Relaxed structures: amorphous Si67Zr17Y16 oxide

A learned potential made each cell by melting and quenching, and DFT then relaxed it at 0 K.

A cell of the glass, with its volume free (O67Si23Y6Zr6), relaxed in r2SCAN+rVV10:
102
Lattice="11.2031 0 0 0 11.2031 0 0 0 11.2031" pbc="T T T"
O 4.153 8.261 0.039
O 2.516 6.608 0.101
Zr 4.803 6.331 0.165
Si 1.595 5.326 0.43
Zr 6.042 1.015 0.463
O 6.719 5.514 0.476
Y 2.516 2.108 0.63
Zr 9.467 2.375 0.61
O 0.103 5.806 0.721
O 2.028 9.426 0.679
O 4.053 0.26 0.841
Si 9.714 6.041 0.801
O 6.279 10.005 0.796
O 9.04 4.467 0.916
O 7.096 2.842 1.189
Si 7.401 4.434 1.405
O 0.221 2.48 1.494
Si 2.996 10.43 1.52
O 2.282 4.473 1.664
O 4.606 5.578 2.063
O 8.564 9.572 2.094
O 1.974 0.397 2.164
O 9.43 6.768 2.239
Si 7.045 10.08 2.224
O 6.858 0.492 2.462
O 9.32 2.042 2.682
Si 3.518 4.646 2.744
O 3.608 9.676 2.823
O 3.976 3.045 2.899
Si 10.845 2.597 3.049
O 7.493 4.535 2.996
O 0.138 10.059 3.106
Zr 9.955 8.69 3.186
Si 1.081 0.077 3.535
O 6.396 9.262 3.497
Y 7.267 2.356 3.562
O 10.713 4.041 3.687
O 4.43 0.714 3.89
O 0.397 1.468 3.951
O 2.978 5.11 4.161
Si 3.671 10.515 4.228
Y 9.135 5.388 4.302
Si 4.193 2.254 4.364
O 10.718 7.289 4.571
O 2.132 10.778 4.673
O 9.146 9.421 4.824
O 5.569 2.799 5.04
Si 6.133 9.454 5.091
O 2.926 2.288 5.319
O 8.369 3.236 5.275
O 4.553 9.749 5.33
O 7.157 5.688 5.397
O 9.39 0.784 5.617
O 4.55 6.572 5.629
O 7.044 10.728 5.613
Si 3.149 5.741 5.656
O 1.857 6.723 5.801
Si 8.664 10.538 5.835
Si 0.284 6.983 5.973
O 6.519 8.203 6.027
Si 6.097 6.626 6.175
Si 9.098 2.228 6.321
O 10.581 5.632 6.335
O 3.133 4.616 6.778
O 10.352 3.064 6.912
Y 6.649 3.84 6.958
O 0.179 8.095 7.149
Zr 3.023 2.615 7.288
O 8.943 10.11 7.379
O 7.966 1.956 7.453
Si 10.116 4.595 7.503
O 6.101 5.941 7.653
O 3.233 0.671 7.908
O 8.572 4.738 7.867
O 8.44 7.399 8.076
O 4.809 3.018 8.228
O 1.109 10.336 8.334
O 1.393 2.736 8.364
Si 8.83 8.858 8.528
Si 0.499 8.859 8.558
O 11.071 4.829 8.782
Si 2.412 11.078 9.031
Y 8.051 0.501 9.074
O 10.258 9.022 9.28
Si 0.501 3.482 9.44
Zr 7.535 6.025 9.354
O 7.7 9.572 9.421
O 6.73 3.97 9.489
O 1.461 8.022 9.571
O 3.288 9.758 9.603
Si 5.153 3.597 9.726
O 6.049 0.432 9.779
O 6.094 7.265 9.986
Y 5.579 9.408 10.005
O 10.48 2.627 10.087
O 4.286 4.919 10.101
O 1.983 0.817 10.282
O 1.537 4.023 10.609
O 9.059 6.576 10.661
Si 2.606 8.471 10.667
O 4.742 2.562 10.948
O 8.296 0.96 11.138

A cell of the glass, with its volume free (O67Si23Y6Zr6), relaxed in r2SCAN+rVV10:
102
Lattice="11.0512 0 0 0 11.0512 0 0 0 11.0512" pbc="T T T"
O 8.844 1.457 0.329
O 5.32 1.927 0.393
Y 7.354 3.228 0.607
O 1.189 7.986 0.661
Si 7.809 9.059 0.867
O 3.829 6.395 0.958
O 4.456 10.492 1.027
Si 0.975 0.168 1.098
Zr 3.217 8.94 1.14
O 8.985 5.011 1.242
O 1.198 1.784 1.301
O 9.056 8.11 1.287
O 10.515 10.664 1.307
O 3.044 3.906 1.443
Y 7.187 6.294 1.447
O 5.714 4.644 1.479
O 6.459 8.304 1.489
Si 4.812 0.932 1.552
Si 4.174 5.033 1.814
O 7.743 10.367 1.756
O 1.748 10.139 2.03
Si 2.375 2.581 2.127
Zr 10.917 8.639 2.237
Zr 9.018 0.765 2.349
O 3.522 1.502 2.33
O 5.926 0.779 2.674
O 7.858 2.353 2.695
Si 9.617 5.311 2.685
O 10.373 6.709 3.023
O 3.842 8.725 3.104
O 10.498 4.125 3.256
Y 6.005 9.739 3.347
O 4.147 5.484 3.375
O 10.495 1.503 3.546
O 8.121 5.437 3.483
O 1.736 2.974 3.55
O 1.293 8.212 3.833
O 10.02 9.615 3.788
Si 0.169 2.864 3.934
O 5.375 3.261 4.146
O 7.922 11.011 4.217
Si 2.695 8.861 4.321
Zr 6.633 1.777 4.423
Si 4.793 4.675 4.631
O 2.66 10.449 4.753
O 5.134 0.382 4.888
Si 7.728 4.998 5.026
Si 9.09 10.135 5.061
O 6.141 5.509 5.181
O 7.975 3.429 5.279
Y 10.622 7.395 5.311
O 5.882 8.669 5.328
O 0.052 3.06 5.545
O 3.318 8.048 5.601
O 8.556 8.683 5.611
Si 3.736 0.212 5.686
O 3.613 4.389 5.67
O 8.578 6.046 5.92
O 9.725 0.121 6.088
O 3.169 1.666 6.13
O 0.519 5.682 6.097
Si 4.597 8.677 6.409
O 7.161 1.328 6.529
Y 9.306 2.131 6.613
Si 3.249 3.199 6.726
Si 0.446 4.233 6.704
Zr 7.131 7.444 6.7
O 0.231 8.816 6.688
O 4.143 10.186 6.872
O 1.804 3.614 7.328
O 5.296 7.766 7.533
O 10.214 3.982 7.669
O 4.419 3.243 7.81
Si 7.168 0.554 7.947
O 6.932 5.524 7.909
O 7.517 10.017 7.867
Si 0.378 9.487 8.11
O 1.129 10.952 8.085
O 8.419 7.677 8.296
O 8.527 1.264 8.672
O 5.844 0.753 8.807
Si 8.501 9.182 8.887
O 9.993 9.76 8.896
Y 9.137 5.48 9.012
O 1.194 8.511 9.117
Si 6.176 5.198 9.294
Si 1.332 0.846 9.382
O 2.678 1.718 9.408
Zr 4.651 2.155 9.44
O 4.7 5.804 9.526
O 10.971 1.68 9.606
O 6.098 3.625 9.729
Si 9.405 1.946 9.932
O 8.92 3.48 9.967
O 2.157 6.243 9.964
O 10.59 6.605 10.013
Si 0.939 7.323 10.182
O 7.79 9.309 10.334
O 7.246 5.77 10.415
Si 3.659 6.677 10.351
O 3.819 8.274 10.404
O 1.496 10.883 10.662

A cell of the glass, with its volume free (O64Si23Y4Zr6), relaxed in r2SCAN+rVV10:
97
Lattice="10.7014 0 0 0 10.7014 0 0 0 10.7014" pbc="T T T"
Si 2.29 2.72 0.089
Si 9.035 4.189 0.194
O 7.605 4.946 0.239
Si 9.275 8.219 0.21
O 5.585 9.34 0.413
O 5.414 2.484 0.621
O 1.907 4.202 0.584
O 10.483 7.538 1.013
O 7.65 0.311 1.1
O 2.361 6.904 1.134
O 10.155 0.849 1.216
O 8.017 8.505 1.215
O 2.967 1.821 1.289
Si 6.744 9.693 1.482
Si 2.336 5.365 1.605
O 1.406 9.535 1.603
O 9.694 4.074 1.67
Si 4.517 1.796 1.766
O 5.37 0.368 2.109
O 3.807 4.988 2.208
Si 0.272 10.559 2.199
Y 8.54 2.161 2.297
O 8.355 6.061 2.825
O 7.094 3.616 2.906
O 1.319 5.465 2.861
O 6.662 9.15 3.051
O 9.893 9.658 3.064
O 0.981 0.887 3.235
Y 1.525 7.882 3.209
O 4.612 2.122 3.394
Zr 8.655 8.071 3.388
Si 7.236 5.07 3.511
Si 4.289 5.775 3.537
O 5.908 6.022 3.507
Zr 10.202 5.081 3.609
Si 5.435 0.717 3.741
O 3.733 7.299 3.702
O 9.956 2.826 3.903
O 10.309 7.133 4.016
O 6.953 0.85 4.348
Si 0.604 2.054 4.312
O 4.538 10.383 4.544
O 1.999 2.737 4.614
Y 5.448 8.356 4.79
O 1.87 9.459 4.76
O 3.965 4.933 4.863
O 7.938 4.963 5.018
O 7.653 7.79 5.213
O 0.346 4.861 5.367
Y 2.931 1.007 5.455
O 0.406 1.158 5.711
Si 7.331 0.661 5.956
O 8.797 0.032 6.1
O 1.623 7.281 6.226
Si 1.642 8.862 6.234
O 4.675 1.901 6.287
O 5.407 6.692 6.279
Si 4.485 5.323 6.36
O 7.276 2.128 6.605
Zr 7.586 6.181 6.565
O 6.313 10.265 6.649
Si 10.264 0.228 6.713
O 5.736 4.296 6.692
O 0.283 9.51 6.922
Si 5.804 2.715 7.043
Zr 1.186 5.416 6.984
O 2.925 9.546 7.064
O 3.208 5.234 7.305
O 9.592 6.11 7.398
O 2.225 1.174 7.776
O 0.884 3.512 7.78
O 10.275 1.087 8.154
Si 6.035 10.159 8.297
Si 0.957 2.067 8.393
O 7.093 5.743 8.444
Si 2.967 10.499 8.41
O 5.875 8.584 8.623
O 4.551 0.085 8.672
O 5.849 2.518 8.655
O 7.336 0.106 8.998
Si 9.906 6.322 8.989
O 0.736 6.92 9.047
O 3.429 2.801 9.646
O 1.995 10.059 9.58
O 8.8 7.284 9.675
O 9.938 4.887 9.76
Si 4.995 3.114 9.868
O 5.177 4.688 9.913
Si 6.521 5.594 9.936
O 3.574 8.051 9.866
O 1.028 2.064 10.026
Zr 8.928 0.641 10.145
Si 5.149 8.178 10.057
O 9.863 9.548 10.179
Zr 1.613 8.268 10.483
O 8.685 2.619 10.567
O 5.958 6.921 10.63

A cell of the glass, with its volume free (O65Si23Y6Zr5), relaxed in r2SCAN+rVV10:
99
Lattice="11.1295 0 0 0 11.1295 0 0 0 11.1295" pbc="T T T"
O 4.57 1.054 0.224
O 11.035 0.779 0.259
Zr 5.836 2.685 0.288
O 0.328 3.402 0.265
O 3.121 7.113 0.323
O 0.245 6.869 0.352
Si 0.791 10.577 0.49
Zr 4.337 5.432 1.032
Si 1.697 6.8 1.032
O 2.269 10.998 0.958
Si 7.343 6.099 1.128
O 8.161 10.914 1.136
O 6.413 4.637 1.223
Si 3.82 0.108 1.277
O 1.982 5.183 1.348
O 5.938 6.962 1.284
O 8.378 7.693 1.43
Si 1.05 3.864 1.617
O 0.111 9.629 1.62
O 4.526 9.826 1.6
O 6.929 2.109 1.897
O 2.065 2.711 2.137
O 4.681 3.368 2.26
O 1.742 7.72 2.371
O 8.21 5.642 2.573
O 11.065 4.214 2.708
O 3.839 0.876 2.777
Si 0.454 8.576 2.82
Si 3.495 2.489 2.852
Si 8.853 7.159 2.893
Y 8.249 0.704 3.005
O 3.939 5.883 3.041
O 10.425 7.452 3.032
Zr 6.929 3.709 3.158
O 10.386 0.711 3.648
O 8.833 3.165 3.724
O 5.513 7.965 3.696
Si 5.095 6.469 3.995
Y 4.827 9.934 3.966
Si 10.255 3.841 4.055
O 7.058 10.176 4.137
O 6.066 5.169 4.219
O 8.187 7.724 4.214
O 0.733 9.285 4.234
O 6.503 1.981 4.36
O 3.311 2.873 4.44
Si 0.096 1.24 4.89
O 10.133 5.214 4.931
O 1.729 0.855 5.044
O 0.039 2.862 4.987
Si 7.69 8.987 5.081
O 1.654 5.603 5.348
O 4.413 0.857 5.586
Si 2.998 1.695 5.599
O 4.615 6.595 5.627
Si 5.945 1.534 5.798
O 9.007 9.616 5.819
Y 3.466 4.696 5.899
Si 0.185 5.788 5.881
O 4.238 9.187 5.915
Zr 0.03 9.569 6.059
O 10.641 0.518 6.242
O 6.706 8.382 6.225
O 10.837 7.373 6.369
Si 5.127 7.986 6.444
O 6.863 0.503 6.572
O 5.736 2.955 6.628
O 2.851 2.636 6.883
Y 8.755 0.077 7.413
O 1.51 9.557 7.428
O 0.044 5.308 7.467
Si 10.651 6.775 7.975
O 5.069 7.396 7.976
O 7.948 2.6 8.128
Si 6.447 3.306 8.072
O 3.823 4.994 8.086
O 10.3 9.738 8.109
O 6.403 4.929 8.203
Si 5.108 5.879 8.637
O 9.268 6.82 8.719
Si 0.602 9.284 8.752
O 0.533 7.637 8.927
Y 3.327 2.971 9.093
O 5.537 2.563 9.196
O 10.117 2.289 9.458
O 8.272 0.469 9.645
O 1.614 1.893 9.649
Si 8.524 2.127 9.62
O 5.128 6.209 10.197
O 1.043 9.829 10.191
Si 0.264 2.074 10.449
O 6.677 9.603 10.388
O 9.286 9.283 10.501
O 7.747 2.906 10.725
Zr 9.56 7.344 10.685
Si 8.061 10.315 10.8
O 8.169 5.914 10.895
O 4.075 3.844 10.958
Y 5.095 8.391 11.039

A cell of the glass, with its volume free (O67Si23Y6Zr6), relaxed in r2SCAN+rVV10:
102
Lattice="11.1593 0 0 0 11.1593 0 0 0 11.1593" pbc="T T T"
O 9.218 1.798 0.411
Y 0.269 1.425 0.545
O 6.569 1.862 0.7
O 3.543 2.33 0.749
O 10.813 8.543 0.685
O 4.785 11.134 0.74
Zr 1.519 9.227 1.018
Si 9.099 5.001 1.107
O 2.133 0.168 1.221
Y 4.518 7.066 1.195
Si 9.792 9.753 1.198
O 6.461 7.879 1.343
Si 3.582 0.832 1.418
Si 7.986 2.257 1.365
O 8.008 3.86 1.56
O 8.657 6.439 1.676
O 10.542 4.568 1.784
O 10.86 10.784 1.9
O 2.338 7.452 2.03
O 8.685 9.076 2.136
Si 7.765 7.701 2.21
O 0.598 2.379 2.556
O 5.111 5.502 2.591
O 8.107 1.405 2.746
O 3.731 0.93 3.002
Si 10.973 3.71 3.11
O 1.944 9.594 3.075
Si 2.721 8.202 3.431
O 4.35 8.276 3.438
Y 0.961 0.315 3.737
O 9.583 3.234 3.835
O 4.665 3.245 3.934
Si 5.437 4.695 3.883
O 7.53 7.51 3.859
Si 8.898 1.781 4.113
Si 4.04 1.827 4.282
O 6.981 4.399 4.332
O 0.463 4.542 4.351
O 10.057 0.751 4.537
O 10.07 6.931 4.485
O 2.492 1.93 4.95
O 2.417 7.669 4.946
Si 8.742 7.758 4.952
O 4.902 0.919 5.279
O 7.784 2.041 5.277
O 4.877 5.513 5.297
O 8.821 9.271 5.384
Y 4.726 7.887 5.53
O 0.906 10.261 5.515
Si 7.454 3.584 5.679
Zr 10.461 5.43 5.742
O 3.673 9.803 6.149
O 8.772 4.214 6.386
O 8.548 6.836 6.356
Y 10.031 10.648 6.443
Si 4.395 0.041 6.577
Si 2.572 2.36 6.552
O 3.49 3.658 6.558
Zr 1.612 8.701 6.6
O 6.144 3.659 6.675
Si 4.804 4.568 6.677
O 0.686 6.621 6.798
O 6.333 7.958 7.07
O 1.127 2.747 7.166
O 3.338 1.124 7.271
O 5.728 10.851 7.394
O 9.794 1.589 7.458
O 11.122 9.079 7.626
Si 7.559 7.048 7.655
O 4.539 5.565 7.9
O 10.63 4.851 7.959
O 0.831 0.412 8.059
Si 0.079 1.883 8.07
O 2.916 8.009 8.127
O 7.35 5.617 8.334
O 8.7 10.519 8.331
Si 0.605 6.005 8.357
Zr 6.745 9.651 8.572
O 2.012 5.341 8.734
Zr 8.769 4.327 8.807
O 8.155 8.036 8.801
O 3.091 10.357 8.972
O 7.849 2.631 9.156
Si 3.554 5.344 9.217
Si 1.797 0.046 9.317
Si 3.565 8.816 9.389
Zr 8.829 0.996 9.538
O 0.056 6.962 9.479
Y 10.167 8.79 9.52
O 5.17 8.862 9.509
O 10.803 2.176 9.62
O 3.697 3.763 9.605
O 4.893 1.51 9.812
O 2.21 1.532 9.923
O 6.92 11.112 10.097
Si 3.603 2.353 10.266
O 4.023 6.238 10.419
O 0.82 10.473 10.38
O 9.189 4.937 10.648
Si 5.828 0.786 10.921
O 2.965 8.653 10.909
O 9.312 10.408 10.954

A cell of the glass, with its volume free (O67Si23Y6Zr6), relaxed in r2SCAN+rVV10:
102
Lattice="11.1528 0 0 0 11.1528 0 0 0 11.1528" pbc="T T T"
O 4.022 4.948 0.091
O 5.051 8.769 0.082
Si 3.502 9.27 0.16
O 8.979 7.389 0.267
O 9.569 10.304 0.323
O 10.342 1.628 0.677
Y 3.225 2.511 0.89
O 0.739 3.862 0.923
O 7.885 1.048 1.206
O 5.411 1.605 1.222
Si 9.409 0.386 1.342
Si 10.638 2.993 1.578
Si 4.571 5.157 1.592
O 6.118 4.634 1.659
O 3.094 9.591 1.692
O 9.276 3.822 1.754
Si 8.736 7.74 1.834
O 7.537 8.849 1.891
O 2.438 1.012 2.093
O 4.484 6.696 2.066
Si 6.568 1.146 2.225
O 3.655 4.144 2.465
O 10.068 8.252 2.578
Zr 7.73 4.573 2.714
O 8.21 6.446 2.663
Si 2.541 10.718 2.736
O 9.668 11.081 2.843
O 11.062 2.404 2.994
O 6.308 10.915 2.974
Si 6.781 9.401 3.204
O 6.995 2.266 3.34
O 1.152 10.17 3.39
Si 4.535 7.267 3.582
O 5.534 8.517 3.66
O 3.011 7.706 3.945
Zr 10.564 9.565 3.942
O 3.563 10.789 4.016
O 1.306 4.301 4.196
Si 0.331 3.083 4.383
O 7.899 9.352 4.39
O 5.018 6.049 4.547
Y 3.374 4.482 4.647
O 7.155 4.313 4.66
Si 6.42 2.828 4.8
O 4.848 2.921 4.872
O 1 1.841 5.232
O 10.108 3.503 5.185
O 0.525 7.97 5.17
Si 2.136 7.852 5.307
Si 3.547 10.524 5.584
Si 8.274 9.008 5.937
O 2.594 9.269 6.031
O 9.819 9.517 5.995
O 7.066 2.046 6.075
O 2.474 6.468 6.107
O 5.015 10.204 6.119
Y 6.637 5.883 6.244
O 8.402 7.39 6.173
O 3.125 0.754 6.4
Si 1.99 1.954 6.482
O 2.527 3.491 6.678
Si 10.038 4.141 6.666
O 5.631 7.65 6.746
O 11.094 5.374 6.85
O 8.536 4.697 7.021
O 7.31 9.675 7.031
Y 10.475 7.492 7.109
Si 5.742 9.182 7.141
Si 6.511 2.361 7.578
O 5.895 3.903 7.573
Zr 2.008 5.348 7.742
O 1.39 1.508 7.907
O 10.277 3.123 7.915
O 5.546 1.216 8.183
O 3.815 5.564 8.412
O 1.121 7.175 8.599
O 5.173 9.424 8.642
O 7.685 2.439 8.775
Y 3.391 0.895 8.927
O 9.123 6.406 8.954
Zr 8.568 4.364 9.078
O 9.39 8.897 9.188
O 10.573 0.184 9.318
Zr 0.174 2.033 9.448
O 1.332 4.34 9.46
Zr 4.994 4.479 9.536
O 6.995 7.864 9.714
Si 8.574 7.617 9.871
O 4.496 2.571 10.044
O 6.916 4.819 10.021
Si 6.035 9.157 10.017
Si 10.295 9.959 10.073
Si 1.216 7.642 10.175
Y 6.47 1.325 10.347
O 6.878 10.468 10.332
O 1.848 1.818 10.39
O 10.142 4.066 10.353
O 0.44 9.05 10.391
O 3.386 10.6 10.411
Si 0.43 4.789 10.725
O 2.681 7.97 10.734
O 0.552 6.371 11.005
